Relaxed structures: Cmcm Hf3AlN(001) on Pnma TiSi(001)

4 cells of Hf3AlN(001) on 3 of TiSi(001), with [100] along [100]; the film is strained by −1.4% and −3.9% in the plane and +2.2% along its normal. The learned potential PET-MAD placed the film on the substrate, for up to three pairs of terminations. DFT then relaxed up to 6 Å on each side of the interface, with the rest of the substrate held and the rest of the film rigid, and the same atoms of each slab alone.

The interface (12 Al, 36 Hf, 12 N, 30 Si and 30 Ti atoms), relaxed in r2SCAN+rVV10:
120
Lattice="0 6.4998 0 -10.8808 0 0 0 0 38.4" pbc="T T F"
Si -8.162 0.216 6.793
Si -4.535 0.216 6.793
Si -0.908 0.216 6.793
Ti -9.977 1.908 6.891
Ti -6.35 1.908 6.891
Ti -2.723 1.908 6.891
Si -8.163 3.554 7.718
Si -4.536 3.554 7.718
Si -0.909 3.554 7.718
Ti -9.976 5.382 7.953
Ti -6.349 5.382 7.953
Ti -2.722 5.382 7.953
Ti -8.162 1.163 9.241
Ti -4.535 1.163 9.241
Ti -0.908 1.163 9.241
Si -9.975 2.981 9.275
Si -6.348 2.981 9.275
Si -2.721 2.981 9.275
Ti -8.161 4.403 10.4
Ti -4.534 4.403 10.4
Ti -0.907 4.403 10.4
Si -9.975 6.213 10.352
Si -6.348 6.213 10.352
Si -2.721 6.213 10.352
Ti -9.974 2.107 11.688
Ti -6.347 2.107 11.688
Ti -2.72 2.107 11.688
Si -8.161 0.286 11.771
Si -4.534 0.286 11.771
Si -0.907 0.286 11.771
Si -8.161 3.536 12.821
Si -4.534 3.536 12.821
Si -0.907 3.536 12.821
Ti -2.722 5.347 12.893
Ti -9.975 5.352 12.89
Ti -6.349 5.355 12.907
Ti -8.15 1.136 14.194
Ti -4.542 1.144 14.195
Ti -0.896 1.149 14.187
Si -9.967 2.97 14.258
Si -6.347 2.965 14.255
Si -2.716 2.957 14.268
Ti -4.53 4.407 15.346
Si -9.971 6.213 15.305
Si -2.727 6.23 15.3
Ti -8.149 4.386 15.412
Ti -0.903 4.375 15.429
Si -6.328 6.212 15.357
Ti -9.975 2.097 16.636
Ti -6.305 2.076 16.627
Ti -2.724 2.092 16.685
Si -8.174 0.307 16.812
Si -0.881 0.324 16.809
Si -4.505 0.238 16.985
Ti -2.553 5.141 17.6
Si -4.572 3.522 17.702
Si -8.136 3.367 17.826
Ti -10.015 5.365 17.833
Ti -6.48 5.303 17.856
Si -0.865 3.367 17.993
Hf -8.559 1.161 19.475
Hf -0.568 1.211 19.733
Hf -3.144 2.95 19.833
Hf -3.321 6.193 19.927
N -10.011 6.053 19.98
Hf -6.023 2.942 20.1
Hf -8.616 4.418 20.096
N -4.62 1.344 20.366
N -10.012 2.71 20.421
Hf -0.623 4.492 20.462
N -4.608 4.564 20.468
Hf -6.084 6.167 20.677
Al -1.752 6.348 22.315
Al -7.328 1.434 22.393
Al -1.819 2.734 22.371
Hf -9.586 6.147 22.415
Hf -4.221 1.31 22.504
Hf -9.704 2.831 22.471
Al -7.28 4.376 22.491
Hf -4.046 4.515 22.533
Hf -0.606 4.529 24.271
Hf -6.04 6.145 24.296
Hf -0.575 1.26 24.449
Hf -6.011 2.902 24.45
N -4.603 1.272 24.733
N -10.043 2.897 24.733
N -4.603 4.522 24.733
N -10.043 6.147 24.733
Hf -8.616 1.274 25.07
Hf -3.175 2.899 25.07
Hf -8.616 4.524 25.07
Hf -3.175 6.149 25.07
Hf -5.022 1.276 26.984
Al -1.871 1.275 26.973
Hf -10.463 2.901 26.984
Al -7.311 2.9 26.973
Hf -5.022 4.526 26.984
Al -1.871 4.525 26.973
Al -7.311 6.15 26.973
Hf -10.463 6.151 26.984
Hf -8.597 1.276 28.884
Hf -3.156 2.901 28.884
Hf -8.597 4.526 28.884
Hf -3.156 6.151 28.884
N -4.588 1.276 29.194
N -10.029 2.901 29.194
N -4.588 4.526 29.194
N -10.029 6.151 29.194
Hf -0.58 1.275 29.591
Hf -6.021 2.9 29.591
Hf -0.58 4.525 29.591
Hf -6.021 6.15 29.591
Hf -4.104 1.273 31.353
Hf -9.544 2.898 31.353
Hf -4.104 4.523 31.353
Hf -9.544 6.148 31.353
Al -7.204 1.273 31.658
Al -1.763 2.898 31.658
Al -7.204 4.523 31.658
Al -1.763 6.148 31.658

The strained slab of Cmcm Hf3AlN(001) alone (12 Al, 36 Hf and 12 N atoms), relaxed in r2SCAN+rVV10:
60
Lattice="0 6.4998 0 -10.8808 0 0 0 0 25.6" pbc="T T F"
Hf -8.551 1.267 6.924
Hf -3.111 2.892 6.924
Hf -8.551 4.517 6.924
Hf -3.111 6.142 6.924
N -4.506 1.267 7.123
N -9.947 2.892 7.123
N -4.506 4.517 7.123
N -9.947 6.142 7.123
Hf -0.518 1.267 7.6
Hf -5.958 2.892 7.6
Hf -0.518 4.517 7.6
Hf -5.958 6.142 7.6
Al -7.295 1.267 9.463
Hf -4.139 1.267 9.483
Hf -9.579 2.892 9.483
Al -1.855 2.892 9.463
Al -7.295 4.517 9.463
Hf -4.139 4.517 9.483
Hf -9.579 6.142 9.483
Al -1.855 6.142 9.463
Hf -0.585 1.267 11.38
Hf -6.025 2.892 11.38
Hf -0.585 4.517 11.38
Hf -6.025 6.142 11.38
N -4.602 1.266 11.727
N -10.043 2.891 11.727
N -4.602 4.516 11.727
N -10.043 6.141 11.727
Hf -8.615 1.268 12.065
Hf -3.174 2.893 12.065
Hf -8.615 4.518 12.065
Hf -3.174 6.143 12.065
Hf -5.022 1.27 13.978
Al -1.87 1.269 13.967
Hf -10.462 2.895 13.978
Al -7.311 2.894 13.967
Hf -5.022 4.52 13.978
Al -1.87 4.519 13.967
Hf -10.462 6.144 13.978
Al -7.311 6.144 13.967
Hf -8.596 1.27 15.878
Hf -3.156 2.895 15.878
Hf -8.596 4.52 15.878
Hf -3.156 6.145 15.878
N -4.588 1.27 16.188
N -10.028 2.895 16.188
N -4.588 4.519 16.188
N -10.028 6.144 16.188
Hf -0.58 1.269 16.585
Hf -6.02 2.894 16.585
Hf -0.58 4.519 16.585
Hf -6.02 6.144 16.585
Hf -4.103 1.267 18.347
Hf -9.543 2.892 18.347
Hf -4.103 4.517 18.347
Hf -9.543 6.142 18.347
Al -7.203 1.267 18.652
Al -1.763 2.892 18.652
Al -7.203 4.517 18.652
Al -1.763 6.142 18.652

The interface (12 Al, 36 Hf, 12 N, 30 Si and 30 Ti atoms), relaxed in r2SCAN+rVV10:
120
Lattice="0 6.4998 0 -10.8808 0 0 0 0 38.4" pbc="T T F"
Si -8.162 0.216 6.99
Si -4.535 0.216 6.99
Si -0.908 0.216 6.99
Ti -9.977 1.908 7.088
Ti -6.35 1.908 7.088
Ti -2.723 1.908 7.088
Si -8.163 3.554 7.914
Si -4.536 3.554 7.914
Si -0.909 3.554 7.914
Ti -9.976 5.382 8.149
Ti -6.349 5.382 8.149
Ti -2.722 5.382 8.149
Ti -8.162 1.163 9.438
Ti -4.535 1.163 9.438
Ti -0.908 1.163 9.438
Si -9.975 2.981 9.472
Si -6.348 2.981 9.472
Si -2.721 2.981 9.472
Si -9.975 6.213 10.548
Si -6.348 6.213 10.548
Si -2.721 6.213 10.548
Ti -8.161 4.403 10.597
Ti -4.534 4.403 10.597
Ti -0.907 4.403 10.597
Ti -9.974 2.107 11.885
Ti -6.347 2.107 11.885
Ti -2.72 2.107 11.885
Si -8.161 0.286 11.968
Si -4.534 0.286 11.968
Si -0.907 0.286 11.968
Si -8.161 3.536 13.018
Si -4.534 3.536 13.018
Si -0.907 3.536 13.018
Ti -9.974 5.339 13.066
Ti -6.348 5.357 13.093
Ti -2.721 5.364 13.113
Ti -8.129 1.146 14.351
Ti -4.538 1.159 14.402
Ti -0.927 1.158 14.388
Si -9.969 2.956 14.474
Si -6.344 2.983 14.46
Si -2.728 2.971 14.47
Si -9.98 6.24 15.432
Ti -0.919 4.428 15.547
Si -6.312 6.23 15.524
Ti -8.153 4.387 15.616
Ti -4.531 4.41 15.595
Si -2.745 6.251 15.565
Si -8.168 0.283 16.874
Ti -9.885 2.079 16.911
Ti -6.379 2.115 16.85
Ti -2.821 2.087 16.876
Si -0.879 0.341 17.06
Si -4.57 0.278 17.195
Ti -9.967 5.176 17.755
Si -0.895 3.35 17.858
Si -4.611 3.553 17.997
Ti -2.583 5.19 17.953
Ti -6.478 5.388 18.064
Si -8.149 3.469 18.191
Al -8.223 1.37 19.481
Al -2.663 3.126 19.747
Hf -0.017 0.337 19.823
Hf -5.24 1.675 19.825
Al -2.816 0.437 19.91
Hf -10.395 3.317 20.048
Al -8.441 5.237 19.981
Hf -4.794 5.033 20.196
Hf -7.075 3.384 21.691
Hf -1.665 5.032 21.723
Hf -7.016 0.146 21.828
Hf -1.573 1.801 21.961
N -5.62 1.778 22.148
N -0.193 0.147 22.173
N -0.173 3.427 22.223
N -5.643 5.012 22.238
Hf -9.606 1.746 22.475
Hf -4.209 3.372 22.536
Hf -9.667 5.051 22.524
Hf -4.195 0.182 22.568
Al -8.34 0.155 24.423
Hf -0.619 0.152 24.436
Hf -6.065 1.783 24.42
Al -8.338 3.404 24.402
Hf -0.606 3.416 24.436
Hf -6.073 5.021 24.429
Al -2.882 5.022 24.42
Al -2.901 1.791 24.458
Hf -4.183 0.158 26.342
Hf -9.623 1.783 26.342
Hf -4.183 3.408 26.342
Hf -9.623 5.032 26.342
N -0.17 0.156 26.677
N -5.61 1.781 26.677
N -0.17 3.406 26.677
N -5.61 5.031 26.677
Hf -7.04 0.158 27.003
Hf -1.6 1.783 27.003
Hf -7.04 3.408 27.003
Hf -1.6 5.032 27.003
Hf -10.62 0.157 28.921
Al -2.865 0.157 28.936
Al -8.305 1.782 28.936
Hf -5.18 1.782 28.921
Hf -10.62 3.407 28.921
Al -2.865 3.407 28.936
Al -8.305 5.032 28.936
Hf -5.18 5.032 28.921
Hf -7.011 0.159 30.845
Hf -1.57 1.784 30.845
Hf -7.011 3.409 30.845
Hf -1.57 5.034 30.845
N -0.112 0.158 31.293
N -5.552 1.783 31.293
N -0.112 3.408 31.293
N -5.552 5.033 31.293
Hf -4.167 0.155 31.453
Hf -9.607 1.78 31.453
Hf -4.167 3.405 31.453
Hf -9.607 5.03 31.453

The strained slab of Cmcm Hf3AlN(001) alone (12 Al, 36 Hf and 12 N atoms), relaxed in r2SCAN+rVV10:
60
Lattice="0 6.4998 0 -10.8808 0 0 0 0 25.6" pbc="T T F"
Al -2.852 0.183 6.976
Al -8.293 1.807 6.977
Al -2.852 3.43 6.976
Al -8.292 5.056 6.976
Hf -10.615 0.181 7.24
Hf -5.175 1.806 7.24
Hf -10.615 3.432 7.24
Hf -5.174 5.056 7.24
Hf -7.068 0.182 9.013
Hf -1.627 1.807 9.013
Hf -7.068 3.432 9.013
Hf -1.627 5.057 9.012
N -0.177 0.182 9.392
N -5.618 1.807 9.392
N -0.177 3.432 9.392
N -5.618 5.057 9.392
Hf -4.195 0.182 9.727
Hf -9.635 1.807 9.726
Hf -4.195 3.432 9.726
Hf -9.636 5.057 9.726
Al -8.337 0.182 11.628
Hf -0.616 0.182 11.621
Hf -6.056 1.807 11.621
Al -2.897 1.806 11.628
Al -8.337 3.432 11.628
Hf -0.616 3.432 11.621
Hf -6.056 5.056 11.621
Al -2.897 5.057 11.628
Hf -4.196 0.182 13.542
Hf -9.636 1.807 13.542
Hf -4.196 3.432 13.542
Hf -9.636 5.056 13.542
N -0.183 0.18 13.878
N -5.623 1.805 13.878
N -0.183 3.43 13.878
N -5.623 5.055 13.878
Hf -7.053 0.182 14.203
Hf -1.613 1.807 14.203
Hf -7.053 3.432 14.203
Hf -1.613 5.056 14.203
Hf -10.633 0.181 16.121
Al -2.878 0.181 16.137
Al -8.318 1.806 16.137
Hf -5.193 1.806 16.121
Hf -10.633 3.431 16.121
Al -2.878 3.431 16.137
Al -8.318 5.056 16.137
Hf -5.193 5.056 16.121
Hf -7.024 0.183 18.045
Hf -1.583 1.808 18.045
Hf -7.024 3.433 18.045
Hf -1.583 5.058 18.045
N -0.125 0.182 18.493
N -5.565 1.807 18.493
N -0.125 3.432 18.493
N -5.565 5.057 18.493
Hf -4.18 0.179 18.653
Hf -9.62 1.804 18.653
Hf -4.18 3.429 18.653
Hf -9.62 5.054 18.653
